Relaxed structures: Fm-3m Al(111) on Pna21 BeSiN2(100)

4 cells of Al(111) on 1 of BeSiN2(100), with [1-21] along [001]; the film is strained by +2.0% and −4.1% in the plane and +1.2% along its normal. The learned potential PET-MAD placed the film on the substrate, for up to three pairs of terminations. DFT then relaxed up to 6 Å on each side of the interface, with the rest of the substrate held and the rest of the film rigid, and the same atoms of each slab alone.

The interface (Al24Be14N28Si14), relaxed in r2SCAN+rVV10:
80
Lattice="4.6722 0 0 0 5.7387 0 0 0 43.2" pbc="T T F"
N 0.629 5.062 6.841
N 0.602 2.176 6.866
Si 2.223 2.17 7.075
Be 2.174 5.041 7.063
Be 0.018 0.682 7.484
N 2.963 3.613 7.503
Si 0.049 3.678 7.541
N 2.925 0.734 7.635
Si 2.331 0.709 9.321
N 0.558 3.598 9.27
N 0.606 0.715 9.351
Be 2.303 3.599 9.381
N 2.906 2.142 10.114
Be 0.014 2.16 10.097
Si 0.022 5.018 10.115
N 2.938 5.03 10.091
N 0.59 2.169 11.79
Si 2.339 2.152 11.762
N 0.564 5.003 11.761
Be 2.338 5.02 11.773
Be 0.002 0.719 12.594
N 2.9 0.735 12.606
Si 0.003 3.587 12.605
N 2.926 3.57 12.577
Si 2.339 0.718 14.246
N 0.564 3.605 14.246
N 0.59 0.701 14.274
Be 2.338 3.588 14.258
N 2.9 2.134 15.091
Be 0.002 2.151 15.079
Si 0.003 5.021 15.09
N 2.926 5.038 15.062
Si 2.339 2.152 16.731
N 0.564 5.003 16.731
Be 2.338 5.02 16.743
N 0.59 2.169 16.759
N 2.926 3.57 17.547
Be 0.002 0.719 17.563
N 2.9 0.735 17.575
Si 0.003 3.587 17.575
N 0.593 0.707 19.248
Si 2.345 0.723 19.22
N 0.571 3.6 19.213
Be 2.344 3.586 19.228
Be 4.67 2.168 20.04
Si 0.006 5.013 20.042
N 2.933 5.033 20.023
N 2.903 2.143 20.065
Si 2.354 2.132 21.728
N 0.588 5.027 21.683
Be 2.351 5.046 21.724
N 0.604 2.195 21.753
Be 4.597 0.733 22.298
N 2.945 0.719 22.5
N 2.943 3.577 22.514
Si 0.035 3.639 22.625
Al 2.792 0.654 24.402
Al 2.731 3.536 24.505
Al 0.469 4.95 24.919
Al 0.477 2.038 24.964
Al 3.401 4.947 27.049
Al 3.398 2.057 27.062
Al 1.078 0.638 27.208
Al 1.086 3.514 27.168
Al 4.121 0.638 29.461
Al 1.785 2.073 29.461
Al 4.121 3.508 29.461
Al 1.785 4.942 29.461
Al 2.563 0.638 31.785
Al 0.227 2.073 31.785
Al 2.563 3.508 31.785
Al 0.227 4.942 31.785
Al 0.959 0.634 34.1
Al 3.295 2.069 34.1
Al 0.959 3.503 34.1
Al 3.295 4.938 34.1
Al 4.052 0.627 36.436
Al 1.716 2.062 36.436
Al 4.052 3.497 36.436
Al 1.716 4.931 36.436

The strained slab of Fm-3m Al(111) alone (Al24), relaxed in r2SCAN+rVV10:
24
Lattice="4.6722 0 0 0 5.7387 0 0 0 25.6" pbc="T T F"
Al 2.821 0.641 6.989
Al 0.485 2.076 6.988
Al 2.821 3.511 6.989
Al 0.485 4.946 6.988
Al 1.243 0.652 9.323
Al 3.579 2.086 9.324
Al 1.244 3.521 9.324
Al 3.58 4.956 9.324
Al 4.312 0.656 11.637
Al 1.976 2.091 11.637
Al 4.312 3.525 11.637
Al 1.976 4.96 11.637
Al 2.755 0.656 13.961
Al 0.418 2.091 13.961
Al 2.755 3.525 13.961
Al 0.418 4.96 13.961
Al 1.15 0.651 16.276
Al 3.486 2.086 16.276
Al 1.15 3.521 16.276
Al 3.486 4.956 16.276
Al 4.243 0.645 18.612
Al 1.907 2.079 18.612
Al 4.243 3.514 18.612
Al 1.907 4.949 18.612
